Relaxed structures from a DFT study of a vacancy of N next to interstitial H in AlN (P63mc)

They can include metastable forms and reference structures, such as a clean host or a free molecule. Learned potentials proposed many of the starting structures, and made any amorphous part.

A periodic cell (Al150HN149), relaxed in HSE06:
300
Lattice="15.5237 0 0 -7.7618 13.4439 0 0 0 14.9044" pbc="T T T"
Al 3.042 1.735 0.049
Al 12.409 1.793 -0.001
Al -1.557 4.485 0.001
Al 1.551 4.47 0.004
Al 4.652 4.47 0.003
Al -3.104 7.164 0.001
Al -0.001 7.17 -0.001
Al 3.104 7.169 0.001
Al 9.309 7.162 -0.001
Al -1.563 9.863 0.004
Al 1.551 9.86 0.001
Al 4.658 9.86 -0.001
Al -3.186 12.523 0.049
Al -0.013 12.549 0.003
Al -6.152 12.581 -0.001
H 3.396 0.168 0.381
N -0.005 1.795 1.897
N 3.095 1.833 1.946
N 6.183 1.778 1.855
N 9.305 1.791 1.895
N 12.413 1.793 1.898
N -1.556 4.482 1.899
N 1.548 4.488 1.901
N 4.656 4.488 1.899
N 7.755 4.475 1.895
N 10.862 4.479 1.896
N -3.106 7.167 1.899
N -0.001 7.17 1.897
N 3.104 7.172 1.899
N 6.21 7.172 1.896
N 9.311 7.165 1.898
N -4.658 9.854 1.897
N -1.549 9.852 1.901
N 1.553 9.858 1.899
N 4.658 9.86 1.898
N 7.765 9.86 1.897
N -3.074 12.519 1.946
N 0.005 12.543 1.899
N 3.106 12.548 1.896
N 6.211 12.55 1.897
N -6.201 12.553 1.906
Al 1.547 0.901 2.498
Al 4.64 0.887 2.49
Al 7.749 0.892 2.47
Al 10.862 0.895 2.482
Al 13.968 0.897 2.483
Al -0.002 3.587 2.486
Al 3.101 3.61 2.503
Al 6.2 3.576 2.47
Al 9.31 3.583 2.481
Al 12.416 3.585 2.483
Al -1.553 6.274 2.485
Al 1.55 6.278 2.485
Al 4.659 6.279 2.484
Al 7.758 6.27 2.482
Al 10.865 6.272 2.483
Al -3.105 8.96 2.486
Al 0.002 8.959 2.485
Al 3.107 8.964 2.485
Al 6.212 8.965 2.481
Al 9.313 8.96 2.483
Al -4.656 11.645 2.498
Al -1.533 11.636 2.503
Al 1.557 11.651 2.484
Al 4.66 11.653 2.481
Al 7.768 11.655 2.477
N 1.549 0.898 4.392
N 4.656 0.896 4.387
N 7.755 0.897 4.372
N 10.863 0.896 4.38
N 13.97 0.898 4.382
N 0 3.587 4.384
N 3.103 3.597 4.398
N 6.206 3.579 4.372
N 9.312 3.584 4.379
N 12.417 3.585 4.381
N -1.552 6.274 4.383
N 1.552 6.277 4.384
N 4.658 6.276 4.382
N 7.76 6.272 4.38
N 10.866 6.273 4.381
N -3.104 8.962 4.384
N 0.002 8.961 4.384
N 3.106 8.963 4.383
N 6.21 8.963 4.38
N 9.314 8.961 4.382
N -4.658 11.648 4.392
N -1.543 11.645 4.398
N 1.555 11.651 4.382
N 4.658 11.652 4.38
N 7.763 11.652 4.38
Al -0.003 1.795 4.972
Al 3.103 1.798 4.967
Al 6.207 1.791 4.97
Al 9.31 1.791 4.962
Al 12.416 1.793 4.966
Al -1.554 4.482 4.968
Al 1.549 4.487 4.975
Al 4.659 4.485 4.97
Al 7.759 4.479 4.962
Al 10.865 4.481 4.966
Al -3.105 7.169 4.968
Al 0 7.17 4.971
Al 3.105 7.171 4.969
Al 6.21 7.172 4.967
Al 9.313 7.168 4.966
Al -4.657 9.855 4.972
Al -1.55 9.854 4.975
Al 1.553 9.859 4.969
Al 4.658 9.86 4.967
Al 7.762 9.86 4.965
Al -6.21 12.547 4.971
Al -3.101 12.544 4.967
Al 0.004 12.548 4.97
Al 3.106 12.547 4.967
Al 6.211 12.548 4.965
N -0.001 1.794 6.869
N 3.106 1.794 6.867
N 6.211 1.794 6.868
N 9.314 1.792 6.861
N 12.418 1.793 6.863
N -1.554 4.482 6.865
N 1.551 4.484 6.871
N 4.659 4.483 6.868
N 7.761 4.481 6.861
N 10.866 4.481 6.863
N -3.105 7.169 6.865
N 0 7.171 6.869
N 3.105 7.171 6.868
N 6.209 7.171 6.865
N 9.314 7.169 6.863
N -4.656 9.857 6.869
N -1.551 9.857 6.871
N 1.553 9.859 6.868
N 4.658 9.859 6.866
N 7.762 9.859 6.863
N -6.209 12.548 6.869
N -3.103 12.548 6.867
N 0.003 12.549 6.868
N 3.106 12.547 6.865
N 6.21 12.548 6.863
Al 4.657 0.896 7.449
Al 10.866 0.896 7.449
Al 13.969 0.895 7.449
Al 9.314 3.585 7.447
Al 12.418 3.585 7.45
Al 7.761 6.274 7.449
Al 10.866 6.274 7.45
Al 9.312 8.962 7.449
Al 7.761 11.651 7.45
Al 1.553 0.898 7.451
Al 7.765 0.896 7.45
Al -0.001 3.588 7.453
Al 3.105 3.586 7.452
Al 6.21 3.588 7.45
Al -1.553 6.274 7.453
Al 1.553 6.275 7.457
Al 4.658 6.276 7.453
Al -3.103 8.961 7.453
Al 0.001 8.962 7.457
Al 3.106 8.963 7.453
Al 6.21 8.964 7.452
Al -4.656 11.651 7.451
Al -1.551 11.651 7.451
Al 1.554 11.651 7.453
Al 4.658 11.652 7.452
N 4.662 0.899 9.349
N 7.767 0.895 9.347
N 10.867 0.896 9.346
N 13.969 0.895 9.345
N 0 3.589 9.348
N 6.21 3.59 9.347
N 9.315 3.586 9.345
N 12.419 3.585 9.347
N 7.761 6.275 9.346
N 10.867 6.274 9.347
N -3.101 8.961 9.348
N 9.312 8.962 9.345
N 7.761 11.651 9.346
N 1.555 0.899 9.351
N 3.106 3.584 9.352
N -1.552 6.274 9.35
N 1.553 6.274 9.355
N 4.657 6.275 9.351
N 0 8.964 9.355
N 3.105 8.963 9.351
N 6.21 8.963 9.35
N -4.654 11.652 9.351
N -1.553 11.654 9.352
N 1.553 11.651 9.351
N 4.658 11.652 9.35
Al -0.004 1.796 9.926
Al 3.109 1.791 9.935
Al 6.217 1.797 9.919
Al 9.318 1.794 9.931
Al 12.419 1.793 9.933
Al -1.553 4.482 9.935
Al 1.554 4.48 9.94
Al 4.656 4.483 9.936
Al 7.765 4.484 9.931
Al 10.867 4.482 9.933
Al -3.104 7.17 9.935
Al 0 7.17 9.939
Al 3.105 7.171 9.938
Al 6.21 7.171 9.936
Al 9.314 7.171 9.933
Al -4.657 9.854 9.926
Al -1.553 9.861 9.94
Al 1.553 9.859 9.938
Al 4.658 9.859 9.937
Al 7.762 9.861 9.937
Al -6.211 12.547 9.931
Al 0 12.546 9.936
Al 3.106 12.548 9.936
Al 6.211 12.547 9.937
Al -3.104 12.553 9.935
N -0.01 1.799 11.816
N 3.118 1.784 11.844
N 6.234 1.807 11.816
N 9.32 1.794 11.828
N 12.417 1.794 11.83
N -1.553 4.483 11.833
N 1.557 4.475 11.84
N 4.654 4.479 11.836
N 7.766 4.486 11.828
N 10.867 4.482 11.831
N -3.104 7.169 11.833
N 0.001 7.171 11.838
N 3.104 7.17 11.836
N 6.209 7.17 11.835
N 9.314 7.168 11.83
N -4.656 9.848 11.816
N -1.555 9.867 11.84
N 1.552 9.859 11.836
N 4.657 9.859 11.835
N 7.763 9.862 11.835
N -6.209 12.548 11.824
N -0.003 12.546 11.836
N 3.104 12.547 11.835
N 6.212 12.548 11.835
N -3.106 12.564 11.844
Al 1.538 0.899 12.402
Al 4.696 0.919 12.41
Al 7.775 0.895 12.41
Al 10.869 0.896 12.418
Al 13.969 0.898 12.416
Al -0.003 3.585 12.419
Al 3.108 3.575 12.433
Al 6.214 3.597 12.41
Al 9.316 3.586 12.416
Al 12.419 3.585 12.418
Al -1.553 6.274 12.421
Al 1.554 6.271 12.422
Al 4.656 6.273 12.421
Al 7.763 6.276 12.418
Al 10.867 6.274 12.418
Al -3.107 8.961 12.419
Al -0.002 8.965 12.422
Al 3.105 8.963 12.422
Al 6.211 8.965 12.421
Al 9.314 8.96 12.416
Al -4.662 11.637 12.402
Al -1.56 11.66 12.433
Al 1.551 11.651 12.421
Al 4.659 11.652 12.421
Al 7.769 11.656 12.43
N 1.482 0.926 14.273
N 7.768 0.894 14.306
N 10.861 0.896 14.316
N 13.952 0.898 14.314
N 3.11 3.542 14.333
N -0.009 3.593 14.317
N 6.211 3.592 14.306
N 9.313 3.584 14.314
N 12.416 3.586 14.317
N -1.553 6.274 14.318
N 1.555 6.267 14.32
N 4.653 6.266 14.319
N 7.758 6.269 14.316
N 10.865 6.271 14.317
N 9.306 8.945 14.314
N -3.102 8.951 14.317
N -0.005 8.969 14.32
N 3.104 8.962 14.32
N 6.211 8.964 14.319
N -4.667 11.576 14.273
N -1.588 11.678 14.333
N 1.543 11.653 14.319
N 4.659 11.652 14.319
N 7.783 11.664 14.327
Al 6.201 1.788 14.844
Al -0.032 1.802 14.899
Al 9.314 1.794 14.902
Al 7.763 4.48 14.902
Al 10.865 4.48 14.903
Al 6.208 7.169 14.902
Al -4.665 9.827 14.899
Al 7.768 9.868 14.902
Al 3.103 12.547 14.902
Al 6.22 12.549 14.902

A periodic cell (Al150HN149, charge -1, net moment 1 μB), relaxed in HSE06:
300
Lattice="15.5237 0 0 -7.7618 13.4439 0 0 0 14.9044" pbc="T T T"
Al -0.098 1.817 0.037
Al 3.076 1.793 0.006
Al 6.198 1.792 0.001
Al -1.558 4.457 0.009
Al 1.551 4.483 0.005
Al 4.653 4.478 0.003
Al 7.759 4.483 0.002
Al 10.873 4.465 0.002
Al -3.105 7.169 0.002
Al -0.001 7.171 0
Al 3.1 7.164 0.001
Al 6.21 7.165 -0.001
Al 9.313 7.172 -0.001
Al -4.664 9.866 0
Al -1.55 9.864 0.001
Al -6.243 12.561 0.004
Al -3.111 12.551 0.001
Al 12.49 1.722 0.062
H 12.639 0.132 0.448
N 3.11 1.796 1.903
N 6.207 1.795 1.9
N 9.305 1.8 1.899
N -1.549 4.493 1.911
N 1.556 4.491 1.905
N 4.656 4.482 1.902
N 7.759 4.484 1.901
N 10.862 4.496 1.902
N -3.104 7.176 1.902
N 0.003 7.177 1.9
N 3.107 7.172 1.9
N 6.21 7.169 1.899
N 9.313 7.174 1.898
N -4.654 9.861 1.899
N -1.55 9.863 1.899
N 1.556 9.863 1.896
N 4.661 9.858 1.894
N 7.767 9.857 1.897
N -3.1 12.55 1.899
N 6.252 12.54 1.912
N -6.198 12.551 1.904
N 0.002 12.552 1.898
N 3.111 12.557 1.908
N 0.033 1.814 1.954
N 12.391 1.847 1.989
Al 1.562 0.899 2.496
Al 4.658 0.898 2.484
Al 7.762 0.9 2.481
Al 10.863 0.908 2.495
Al 13.968 0.911 2.457
Al 0.004 3.598 2.502
Al 3.102 3.586 2.487
Al 6.209 3.586 2.485
Al 9.316 3.588 2.484
Al 12.415 3.615 2.51
Al -1.549 6.282 2.486
Al 1.554 6.28 2.486
Al 4.657 6.275 2.484
Al 7.762 6.276 2.484
Al 10.865 6.281 2.484
Al -3.103 8.967 2.484
Al 0.005 8.969 2.481
Al 3.109 8.969 2.479
Al 6.212 8.966 2.478
Al 9.315 8.965 2.48
Al -4.653 11.654 2.483
Al -1.547 11.656 2.482
Al 1.563 11.659 2.472
Al 4.677 11.665 2.47
Al 7.775 11.652 2.484
N 1.563 0.893 4.395
N 4.659 0.897 4.385
N 7.759 0.899 4.383
N 10.856 0.898 4.395
N 13.975 0.899 4.38
N 0.001 3.599 4.399
N 3.105 3.587 4.387
N 6.209 3.586 4.384
N 9.314 3.59 4.385
N 12.419 3.61 4.408
N -1.55 6.284 4.386
N 1.553 6.278 4.386
N 4.658 6.274 4.383
N 7.763 6.275 4.383
N 10.866 6.281 4.385
N -3.102 8.966 4.384
N 0.001 8.966 4.381
N 3.105 8.963 4.379
N 6.213 8.961 4.378
N 9.319 8.962 4.38
N 7.775 11.647 4.388
N -4.65 11.65 4.383
N -1.55 11.653 4.382
N 1.552 11.652 4.377
N 4.661 11.651 4.376
Al 12.42 1.799 4.947
Al 6.216 12.552 4.95
Al 0.001 1.794 4.955
Al 3.107 1.793 4.973
Al 6.209 1.793 4.969
Al 9.311 1.796 4.97
Al -1.55 4.493 4.979
Al 1.554 4.486 4.975
Al 4.657 4.482 4.97
Al 7.762 4.483 4.968
Al 10.864 4.49 4.976
Al -3.104 7.174 4.97
Al 0.002 7.176 4.97
Al 3.106 7.173 4.967
Al 6.21 7.171 4.966
Al 9.315 7.173 4.969
Al -4.655 9.86 4.968
Al -1.55 9.862 4.968
Al 1.554 9.863 4.962
Al 4.66 9.861 4.957
Al 7.765 9.857 4.963
Al -6.202 12.547 4.969
Al -3.102 12.549 4.969
Al 0.003 12.549 4.964
Al 3.106 12.548 4.956
N 0.003 1.794 6.858
N 3.107 1.793 6.871
N 6.207 1.793 6.868
N 9.309 1.795 6.868
N 12.418 1.795 6.853
N -1.55 4.487 6.875
N 1.554 4.482 6.872
N 4.656 4.48 6.868
N 7.759 4.482 6.867
N 10.863 4.485 6.872
N -3.105 7.172 6.87
N 0 7.172 6.869
N 3.104 7.168 6.865
N 6.209 7.166 6.864
N 9.315 7.169 6.868
N -4.656 9.858 6.868
N -1.552 9.86 6.868
N 1.551 9.859 6.861
N 4.657 9.852 6.855
N 7.765 9.851 6.859
N -6.203 12.547 6.864
N -3.103 12.548 6.869
N -0.001 12.548 6.863
N 3.102 12.546 6.855
N 6.212 12.543 6.853
Al 1.55 0.896 7.449
Al 10.868 0.897 7.438
Al 13.971 0.896 7.43
Al 12.419 3.584 7.446
Al 3.103 8.961 7.446
Al 6.211 8.96 7.445
Al 4.654 11.648 7.43
Al 7.767 11.647 7.434
Al 1.553 11.652 7.447
Al 4.656 0.896 7.457
Al 7.76 0.895 7.452
Al 0 3.582 7.452
Al 3.104 3.584 7.457
Al 6.209 3.584 7.454
Al 9.313 3.586 7.454
Al -1.552 6.276 7.459
Al 1.551 6.274 7.455
Al 4.656 6.273 7.452
Al 7.762 6.273 7.453
Al 10.867 6.274 7.458
Al -3.104 8.963 7.456
Al 0.001 8.964 7.454
Al 9.315 8.961 7.454
Al -4.656 11.651 7.455
Al -1.551 11.652 7.454
N 1.547 0.893 9.347
N 7.757 0.894 9.348
N 10.866 0.895 9.335
N 13.97 0.888 9.324
N 9.313 3.586 9.348
N 12.419 3.581 9.343
N 4.655 6.27 9.349
N 3.098 8.956 9.341
N 6.212 8.957 9.34
N 1.549 11.649 9.343
N 4.646 11.639 9.319
N 7.773 11.64 9.323
N 4.652 0.895 9.355
N -0.003 3.579 9.35
N 3.102 3.581 9.354
N 6.208 3.583 9.352
N -1.553 6.273 9.355
N 1.548 6.27 9.352
N 7.762 6.271 9.35
N 10.868 6.271 9.355
N -3.105 8.962 9.354
N -0.001 8.962 9.353
N 9.316 8.958 9.351
N -4.656 11.65 9.353
N -1.553 11.651 9.353
Al -0.012 1.782 9.936
Al 3.095 1.788 9.944
Al 6.207 1.79 9.94
Al 9.314 1.791 9.929
Al 12.424 1.784 9.926
Al -1.556 4.476 9.939
Al 1.547 4.475 9.939
Al 4.654 4.478 9.939
Al 7.762 4.479 9.938
Al 10.87 4.474 9.94
Al -3.105 7.168 9.943
Al -0.002 7.169 9.942
Al 3.101 7.166 9.936
Al 6.208 7.167 9.935
Al 9.315 7.167 9.941
Al -4.658 9.858 9.941
Al -1.552 9.859 9.941
Al 1.553 9.86 9.938
Al 4.655 9.851 9.92
Al 7.761 9.857 9.933
Al -6.215 12.545 9.936
Al -3.106 12.546 9.942
Al 0.002 12.546 9.94
Al 3.106 12.546 9.924
Al 6.208 12.529 9.885
N 6.208 12.488 11.749
N -0.022 1.779 11.833
N 3.088 1.786 11.843
N 6.202 1.79 11.837
N 9.307 1.795 11.817
N 12.429 1.781 11.817
N -1.557 4.477 11.835
N 1.545 4.474 11.833
N 4.652 4.476 11.836
N 7.759 4.479 11.834
N 10.871 4.473 11.837
N -3.105 7.169 11.84
N -0.003 7.169 11.84
N 3.099 7.16 11.832
N 6.208 7.161 11.831
N 9.316 7.165 11.838
N 4.652 9.832 11.806
N -4.658 9.859 11.838
N -1.553 9.86 11.838
N 1.553 9.861 11.836
N 7.763 9.85 11.831
N -6.218 12.546 11.834
N -3.108 12.546 11.839
N 0.003 12.547 11.837
N 3.107 12.548 11.814
Al 13.96 0.815 12.431
Al 1.524 0.894 12.439
Al 4.646 0.896 12.425
Al 7.763 0.898 12.421
Al 10.87 0.902 12.416
Al -0.011 3.572 12.426
Al 3.096 3.58 12.425
Al 6.207 3.583 12.423
Al 9.315 3.58 12.421
Al 12.424 3.56 12.434
Al -1.555 6.266 12.429
Al 1.547 6.266 12.423
Al 4.654 6.27 12.421
Al 7.761 6.27 12.422
Al 10.869 6.265 12.425
Al -3.106 8.963 12.425
Al 0.002 8.965 12.425
Al 3.104 8.956 12.418
Al 6.206 8.958 12.415
Al 9.311 8.961 12.424
Al 4.657 11.631 12.393
Al 7.745 11.65 12.419
Al -4.667 11.654 12.425
Al -1.55 11.654 12.425
Al 1.567 11.66 12.434
N 1.505 0.914 14.336
N 4.639 0.9 14.322
N 7.748 0.904 14.318
N 10.829 0.953 14.28
N 0.011 3.608 14.315
N 3.102 3.586 14.322
N 6.205 3.586 14.321
N 9.304 3.598 14.318
N 12.42 3.558 14.324
N -1.555 6.269 14.326
N 1.551 6.274 14.32
N 4.655 6.269 14.319
N 7.761 6.273 14.319
N 10.867 6.27 14.322
N 3.096 8.942 14.315
N 6.213 8.946 14.313
N -3.107 8.967 14.322
N 0.003 8.969 14.322
N 9.308 8.969 14.321
N 4.641 11.56 14.259
N -4.672 11.662 14.323
N -1.55 11.658 14.322
N 1.581 11.674 14.328
N 7.728 11.674 14.317
Al 9.308 1.804 14.898
Al 4.654 9.833 14.895
Al 1.565 9.877 14.9
Al 7.745 9.877 14.901
Al 0.018 12.554 14.902
Al 3.195 12.607 14.9
Al 6.114 12.621 14.859

A periodic cell (Al150HN149, charge -2), relaxed in HSE06:
300
Lattice="15.5237 0 0 -7.7618 13.4439 0 0 0 14.9044" pbc="T T T"
Al 12.575 1.661 0.039
Al 3.07 1.792 0.013
Al 6.197 1.792 0.003
Al -1.552 4.436 0.017
Al 1.545 4.473 0.013
Al 4.654 4.478 0.008
Al 7.764 4.483 0.003
Al -3.103 7.162 0.003
Al -0.002 7.165 0.004
Al 3.099 7.162 0.004
Al 6.213 7.17 0.001
Al -4.667 9.869 0.001
Al -1.551 9.863 0.003
Al -6.256 12.573 0.012
Al -3.115 12.552 0.004
Al -0.117 1.793 0.153
H 12.586 0.101 0.512
N 3.133 1.798 1.911
N 6.211 1.797 1.903
N 9.298 1.801 1.901
N -1.541 4.495 1.921
N 1.57 4.508 1.913
N 4.661 4.485 1.907
N 7.762 4.486 1.903
N 10.865 4.498 1.899
N -3.102 7.177 1.903
N 0.005 7.178 1.905
N 3.111 7.175 1.904
N 6.213 7.171 1.9
N 9.315 7.174 1.898
N -4.652 9.861 1.9
N -1.55 9.862 1.902
N 1.555 9.861 1.898
N 4.659 9.852 1.898
N 7.771 9.858 1.895
N -3.098 12.55 1.904
N 6.25 12.522 1.926
N -6.192 12.556 1.914
N 0 12.551 1.9
N 3.105 12.552 1.913
N 12.374 1.854 1.997
N 0.111 1.859 2.061
Al 13.993 0.929 2.368
Al 1.595 0.901 2.53
Al 4.668 0.899 2.49
Al 7.764 0.9 2.482
Al 10.866 0.91 2.487
Al 0.024 3.625 2.536
Al 3.105 3.587 2.494
Al 6.213 3.587 2.487
Al 9.322 3.587 2.48
Al 12.418 3.608 2.508
Al -1.549 6.281 2.488
Al 1.56 6.288 2.492
Al 4.66 6.278 2.486
Al 7.765 6.277 2.483
Al 10.866 6.279 2.48
Al -3.103 8.967 2.485
Al 0.006 8.969 2.483
Al 3.111 8.971 2.48
Al 6.214 8.971 2.475
Al 9.315 8.967 2.477
Al -4.652 11.654 2.485
Al -1.546 11.655 2.484
Al 1.564 11.659 2.471
Al 4.683 11.668 2.461
Al 7.771 11.658 2.484
N 1.587 0.886 4.422
N 4.666 0.897 4.391
N 7.758 0.898 4.384
N 10.851 0.896 4.393
N 13.98 0.904 4.354
N 0.007 3.623 4.426
N 3.109 3.589 4.396
N 6.211 3.587 4.388
N 9.314 3.592 4.383
N 12.421 3.619 4.409
N -1.55 6.291 4.39
N 1.557 6.284 4.393
N 4.659 6.276 4.387
N 7.764 6.276 4.384
N 10.866 6.283 4.383
N -3.101 8.966 4.386
N 0.001 8.967 4.384
N 3.105 8.963 4.381
N 6.215 8.96 4.376
N 9.321 8.961 4.379
N -4.644 11.647 4.386
N 1.547 11.649 4.376
N 4.657 11.648 4.375
N 7.783 11.645 4.391
N -1.55 11.652 4.385
Al 0.004 1.796 4.925
Al 12.429 1.795 4.917
Al 3.105 12.547 4.945
Al 6.217 12.562 4.921
Al 3.117 1.795 4.988
Al 6.213 1.794 4.974
Al 9.313 1.796 4.964
Al -1.551 4.499 4.985
Al 1.561 4.493 4.989
Al 4.66 4.484 4.974
Al 7.764 4.484 4.969
Al 10.865 4.49 4.972
Al -3.104 7.175 4.971
Al 0.003 7.177 4.974
Al 3.108 7.176 4.972
Al 6.212 7.173 4.966
Al 9.316 7.174 4.968
Al -4.654 9.859 4.969
Al -1.55 9.862 4.97
Al 1.554 9.863 4.963
Al 4.661 9.863 4.952
Al 7.766 9.859 4.96
Al -6.197 12.542 4.975
Al -3.1 12.549 4.973
Al 0.004 12.549 4.965
N 0.005 1.796 6.841
N 12.415 1.797 6.834
N 4.657 9.847 6.849
N 3.097 12.543 6.842
N 6.212 12.542 6.834
N 3.112 1.797 6.883
N 6.207 1.793 6.873
N 9.304 1.798 6.861
N -1.55 4.492 6.877
N 1.56 4.486 6.884
N 4.658 4.482 6.874
N 7.759 4.483 6.868
N 10.858 4.489 6.867
N -3.105 7.172 6.872
N 0.001 7.173 6.874
N 3.105 7.168 6.87
N 6.21 7.166 6.865
N 9.314 7.17 6.868
N 7.765 9.847 6.855
N -4.656 9.858 6.87
N -1.552 9.859 6.871
N 1.551 9.857 6.863
N -6.198 12.545 6.867
N -3.102 12.548 6.874
N -0.003 12.548 6.864
Al 1.545 0.898 7.444
Al 10.867 0.895 7.418
Al 13.972 0.898 7.406
Al -0.001 3.578 7.447
Al 12.417 3.584 7.431
Al 3.105 8.963 7.449
Al 6.21 8.962 7.444
Al 4.653 11.649 7.411
Al 7.766 11.647 7.42
Al 1.554 11.652 7.446
Al 4.656 0.896 7.466
Al 7.761 0.896 7.454
Al 3.106 3.585 7.468
Al 6.209 3.585 7.459
Al 9.313 3.586 7.452
Al -1.552 6.276 7.463
Al 1.552 6.274 7.464
Al 4.657 6.274 7.457
Al 7.762 6.274 7.455
Al 10.866 6.274 7.459
Al -3.105 8.963 7.459
Al 0.002 8.964 7.459
Al 9.314 8.962 7.455
Al -4.656 11.651 7.46
Al -1.551 11.653 7.459
N 1.54 0.894 9.344
N 7.753 0.894 9.349
N 10.855 0.89 9.31
N 13.963 0.886 9.296
N -0.007 3.573 9.346
N 9.311 3.586 9.347
N 12.416 3.591 9.322
N 3.097 8.954 9.343
N 6.21 8.957 9.34
N 1.545 11.647 9.341
N 4.637 11.635 9.295
N 7.777 11.636 9.304
N 4.649 0.895 9.363
N 3.1 3.581 9.363
N 6.206 3.583 9.356
N -1.554 6.274 9.359
N 1.547 6.267 9.36
N 4.654 6.27 9.354
N 7.761 6.272 9.353
N 10.866 6.273 9.356
N -3.106 8.961 9.358
N -0.002 8.961 9.357
N 9.315 8.958 9.352
N -4.657 11.649 9.356
N -1.555 11.651 9.357
Al -0.029 1.773 9.944
Al 6.204 1.789 9.946
Al 9.317 1.787 9.93
Al 12.413 1.786 9.891
Al -1.557 4.47 9.937
Al 1.538 4.468 9.947
Al 4.651 4.477 9.947
Al 7.762 4.477 9.942
Al 10.871 4.472 9.938
Al -3.105 7.167 9.947
Al -0.003 7.167 9.949
Al 3.1 7.166 9.943
Al 6.207 7.17 9.939
Al 9.314 7.168 9.944
Al -4.661 9.859 9.945
Al -1.553 9.859 9.946
Al 1.553 9.861 9.942
Al 4.653 9.858 9.923
Al 7.758 9.862 9.934
Al -6.221 12.547 9.934
Al -3.109 12.546 9.949
Al 0.003 12.546 9.943
Al 3.107 12.548 9.918
Al 6.204 12.524 9.855
Al 3.084 1.784 9.951
N 6.206 12.457 11.694
N -0.056 1.76 11.835
N 3.074 1.782 11.85
N 6.196 1.789 11.841
N 9.302 1.792 11.816
N 12.392 1.801 11.751
N -1.557 4.473 11.832
N 1.534 4.464 11.842
N 4.648 4.474 11.843
N 7.757 4.478 11.837
N 10.868 4.476 11.834
N -3.105 7.168 11.843
N -0.005 7.167 11.845
N 3.096 7.157 11.837
N 6.206 7.162 11.834
N 9.316 7.166 11.842
N 4.647 9.833 11.807
N 7.763 9.849 11.83
N -4.659 9.859 11.842
N -1.554 9.858 11.842
N 1.55 9.86 11.839
N -6.221 12.548 11.831
N -3.111 12.545 11.844
N 0 12.545 11.839
N 3.105 12.547 11.805
Al 13.876 0.776 12.438
Al 4.636 0.896 12.43
Al 7.763 0.898 12.425
Al 10.882 0.902 12.424
Al -0.024 3.543 12.444
Al 12.423 3.546 12.422
Al 3.088 3.576 12.433
Al 6.205 3.581 12.428
Al 9.317 3.575 12.421
Al -1.555 6.255 12.434
Al 1.543 6.258 12.429
Al 4.652 6.269 12.426
Al 7.76 6.27 12.424
Al 10.869 6.261 12.429
Al -3.108 8.961 12.429
Al 0.002 8.963 12.43
Al 3.104 8.957 12.423
Al 6.202 8.964 12.416
Al 9.308 8.964 12.427
Al 4.665 11.645 12.406
Al -4.676 11.658 12.43
Al -1.552 11.654 12.43
Al 1.571 11.663 12.436
Al 7.732 11.66 12.412
Al 1.493 0.895 12.455
N 4.637 0.901 14.326
N 7.742 0.903 14.32
N 10.818 0.953 14.283
N 12.44 3.532 14.313
N 0.012 3.583 14.333
N 3.104 3.586 14.33
N 6.206 3.587 14.325
N 9.306 3.597 14.318
N -1.554 6.259 14.332
N 1.549 6.268 14.325
N 4.657 6.269 14.324
N 7.762 6.273 14.321
N 10.871 6.261 14.325
N 3.095 8.938 14.319
N 6.214 8.948 14.314
N -3.108 8.964 14.326
N 0.002 8.966 14.326
N 9.304 8.973 14.323
N 4.642 11.554 14.268
N -4.677 11.664 14.328
N -1.553 11.656 14.326
N 1.578 11.672 14.33
N 7.721 11.697 14.307
N 1.499 0.921 14.352
Al 6.108 12.731 14.828
Al 9.313 1.801 14.9
Al 10.891 4.442 14.901
Al 9.316 7.172 14.903
Al 4.655 9.84 14.898
Al 1.567 9.878 14.9
Al 7.736 9.901 14.898
Al 0.02 12.554 14.902
Al 3.209 12.614 14.899
